Relaxed structures from a DFT study of CdTe (F-43m); in tension along [111]

They can include metastable forms, forms that only their symmetry keeps from distorting, and reference structures, such as a clean host or a free molecule. Many lattices were held, and may come from another functional.

The crystal (CdTe), relaxed in r2SCAN with its tensile strain held at 1% and its other strains free:
{"group": "R3m", "cell": {"a": 4.621, "c": 11.465}, "sites": [["Cd", "3a", 0, 0, 0.9992], ["Te", "3a", 0, 0, 0.7508]]}

The crystal (CdTe), relaxed in r2SCAN with its tensile strain held at 2.5% and its other strains free:
{"group": "R3m", "cell": {"a": 4.602, "c": 11.635}, "sites": [["Cd", "3a", 0, 0, 0.002], ["Te", "3a", 0, 0, 0.248]]}

The crystal (CdTe), relaxed in r2SCAN with its tensile strain held at 5% and its other strains free:
{"group": "R3m", "cell": {"a": 4.572, "c": 11.919}, "sites": [["Cd", "3a", 0, 0, 0.9965], ["Te", "3a", 0, 0, 0.7535]]}

The crystal (CdTe), relaxed in r2SCAN with its tensile strain held at 7.5% and its other strains free:
{"group": "R3m", "cell": {"a": 4.545, "c": 12.202}, "sites": [["Cd", "3a", 0, 0, 0.9952], ["Te", "3a", 0, 0, 0.7548]]}

The crystal (CdTe), relaxed in r2SCAN with its tensile strain held at 10% and its other strains free:
{"group": "R3m", "cell": {"a": 4.522, "c": 12.486}, "sites": [["Cd", "3a", 0, 0, 0.0055], ["Te", "3a", 0, 0, 0.2445]]}

The crystal (CdTe), relaxed in r2SCAN with its tensile strain held at 12.5% and its other strains free:
{"group": "R3m", "cell": {"a": 4.505, "c": 12.77}, "sites": [["Cd", "3a", 0, 0, 0.9944], ["Te", "3a", 0, 0, 0.7556]]}

The crystal (CdTe), relaxed in r2SCAN with its tensile strain held at 17.5% and its other strains free:
{"group": "R3m", "cell": {"a": 4.513, "c": 13.338}, "sites": [["Cd", "3a", 0, 0, 0.0014], ["Te", "3a", 0, 0, 0.2486]]}

The crystal (CdTe), relaxed in r2SCAN with its tensile strain held at 16.25% and its other strains free:
{"group": "R3m", "cell": {"a": 4.504, "c": 13.196}, "sites": [["Cd", "3a", 0, 0, 0.0032], ["Te", "3a", 0, 0, 0.2468]]}

The crystal (CdTe), relaxed in r2SCAN with its tensile strain held at 15% and its other strains free:
{"group": "R3m", "cell": {"a": 4.503, "c": 13.054}, "sites": [["Cd", "3a", 0, 0, 0.9957], ["Te", "3a", 0, 0, 0.7543]]}

The crystal (CdTe), relaxed in r2SCAN with its tensile strain held at 16.88% and its other strains free:
{"group": "R3m", "cell": {"a": 4.508, "c": 13.267}, "sites": [["Cd", "3a", 0, 0, 0.0023], ["Te", "3a", 0, 0, 0.2477]]}

The crystal (CdTe), relaxed in r2SCAN with its tensile strain held at 15.66% and its other strains free:
{"group": "R3m", "cell": {"a": 4.503, "c": 13.129}, "sites": [["Cd", "3a", 0, 0, 0.0037], ["Te", "3a", 0, 0, 0.2463]]}

The crystal (CdTe), relaxed in PBEsol with its tensile strain held at 1% and its other strains free:
{"group": "R3m", "cell": {"a": 4.575, "c": 11.352}, "sites": [["Cd", "3a", 0, 0, 0.9992], ["Te", "3a", 0, 0, 0.7508]]}

The crystal (CdTe), relaxed in PBEsol with its tensile strain held at 2.5% and its other strains free:
{"group": "R3m", "cell": {"a": 4.556, "c": 11.52}, "sites": [["Cd", "3a", 0, 0, 0.998], ["Te", "3a", 0, 0, 0.752]]}

The crystal (CdTe), relaxed in PBEsol with its tensile strain held at 5% and its other strains free:
{"group": "R3m", "cell": {"a": 4.525, "c": 11.801}, "sites": [["Cd", "3a", 0, 0, 0.0037], ["Te", "3a", 0, 0, 0.2463]]}

The crystal (CdTe), relaxed in PBEsol with its tensile strain held at 7.5% and its other strains free:
{"group": "R3m", "cell": {"a": 4.497, "c": 12.082}, "sites": [["Cd", "3a", 0, 0, 0.995], ["Te", "3a", 0, 0, 0.755]]}

The crystal (CdTe), relaxed in PBEsol with its tensile strain held at 10% and its other strains free:
{"group": "R3m", "cell": {"a": 4.473, "c": 12.363}, "sites": [["Cd", "3a", 0, 0, 0.0059], ["Te", "3a", 0, 0, 0.2441]]}

The crystal (CdTe), relaxed in PBEsol with its tensile strain held at 12.5% and its other strains free:
{"group": "R3m", "cell": {"a": 4.454, "c": 12.644}, "sites": [["Cd", "3a", 0, 0, 0.9937], ["Te", "3a", 0, 0, 0.7563]]}

The crystal (CdTe), relaxed in PBEsol with its tensile strain held at 15% and its other strains free:
{"group": "R3m", "cell": {"a": 4.447, "c": 12.925}, "sites": [["Cd", "3a", 0, 0, 0.0056], ["Te", "3a", 0, 0, 0.2444]]}

The crystal (CdTe), relaxed in PBEsol with its tensile strain held at 20% and its other strains free:
{"group": "R3m", "cell": {"a": 4.478, "c": 13.487}, "sites": [["Cd", "3a", 0, 0, 0.0007], ["Te", "3a", 0, 0, 0.7493]]}

The crystal (CdTe), relaxed in PBEsol with its tensile strain held at 18.75% and its other strains free:
{"group": "R3m", "cell": {"a": 4.461, "c": 13.346}, "sites": [["Cd", "3a", 0, 0, 0.0018], ["Te", "3a", 0, 0, 0.2482]]}

The crystal (CdTe), relaxed in PBEsol with its tensile strain held at 18.12% and its other strains free:
{"group": "R3m", "cell": {"a": 4.455, "c": 13.276}, "sites": [["Cd", "3a", 0, 0, 0.0028], ["Te", "3a", 0, 0, 0.2472]]}

The crystal (CdTe), relaxed in PBEsol with its tensile strain held at 17.04% and its other strains free:
{"group": "R3m", "cell": {"a": 4.449, "c": 13.154}, "sites": [["Cd", "3a", 0, 0, 0.9959], ["Te", "3a", 0, 0, 0.7541]]}

The crystal (CdTe), relaxed in PBEsol with its tensile strain held at 17.5% and its other strains free:
{"group": "R3m", "cell": {"a": 4.451, "c": 13.206}, "sites": [["Cd", "3a", 0, 0, 0.0035], ["Te", "3a", 0, 0, 0.2465]]}

The crystal (CdTe), relaxed in PBEsol with its tensile strain held at 16.53% and its other strains free:
{"group": "R3m", "cell": {"a": 4.447, "c": 13.097}, "sites": [["Cd", "3a", 0, 0, 0.0046], ["Te", "3a", 0, 0, 0.2454]]}

The crystal (CdTe), relaxed in RPBE with its tensile strain held at 1% and its other strains free:
{"group": "R3m", "cell": {"a": 4.737, "c": 11.75}, "sites": [["Cd", "3a", 0, 0, 0.9993], ["Te", "3a", 0, 0, 0.7507]]}

The crystal (CdTe), relaxed in RPBE with its tensile strain held at 2.5% and its other strains free:
{"group": "R3m", "cell": {"a": 4.72, "c": 11.925}, "sites": [["Cd", "3a", 0, 0, 0.9984], ["Te", "3a", 0, 0, 0.7516]]}

The crystal (CdTe), relaxed in RPBE with its tensile strain held at 5% and its other strains free:
{"group": "R3m", "cell": {"a": 4.696, "c": 12.216}, "sites": [["Cd", "3a", 0, 0, 0.0027], ["Te", "3a", 0, 0, 0.2473]]}

The crystal (CdTe), relaxed in RPBE with its tensile strain held at 7.5% and its other strains free:
{"group": "R3m", "cell": {"a": 4.673, "c": 12.506}, "sites": [["Cd", "3a", 0, 0, 0.9967], ["Te", "3a", 0, 0, 0.7533]]}

The crystal (CdTe), relaxed in RPBE with its tensile strain held at 10% and its other strains free:
{"group": "R3m", "cell": {"a": 4.659, "c": 12.797}, "sites": [["Cd", "3a", 0, 0, 0.997], ["Te", "3a", 0, 0, 0.753]]}

The crystal (CdTe), relaxed in RPBE with its tensile strain held at 15% and its other strains free:
{"group": "R3m", "cell": {"a": 4.664, "c": 13.379}, "sites": [["Cd", "3a", 0, 0, 0.0016], ["Te", "3a", 0, 0, 0.7484]]}

The crystal (CdTe), relaxed in RPBE with its tensile strain held at 13.75% and its other strains free:
{"group": "R3m", "cell": {"a": 4.656, "c": 13.233}, "sites": [["Cd", "3a", 0, 0, 0.0003], ["Te", "3a", 0, 0, 0.2497]]}

The crystal (CdTe), relaxed in RPBE with its tensile strain held at 12.5% and its other strains free:
{"group": "R3m", "cell": {"a": 4.654, "c": 13.088}, "sites": [["Cd", "3a", 0, 0, 0.9984], ["Te", "3a", 0, 0, 0.7516]]}
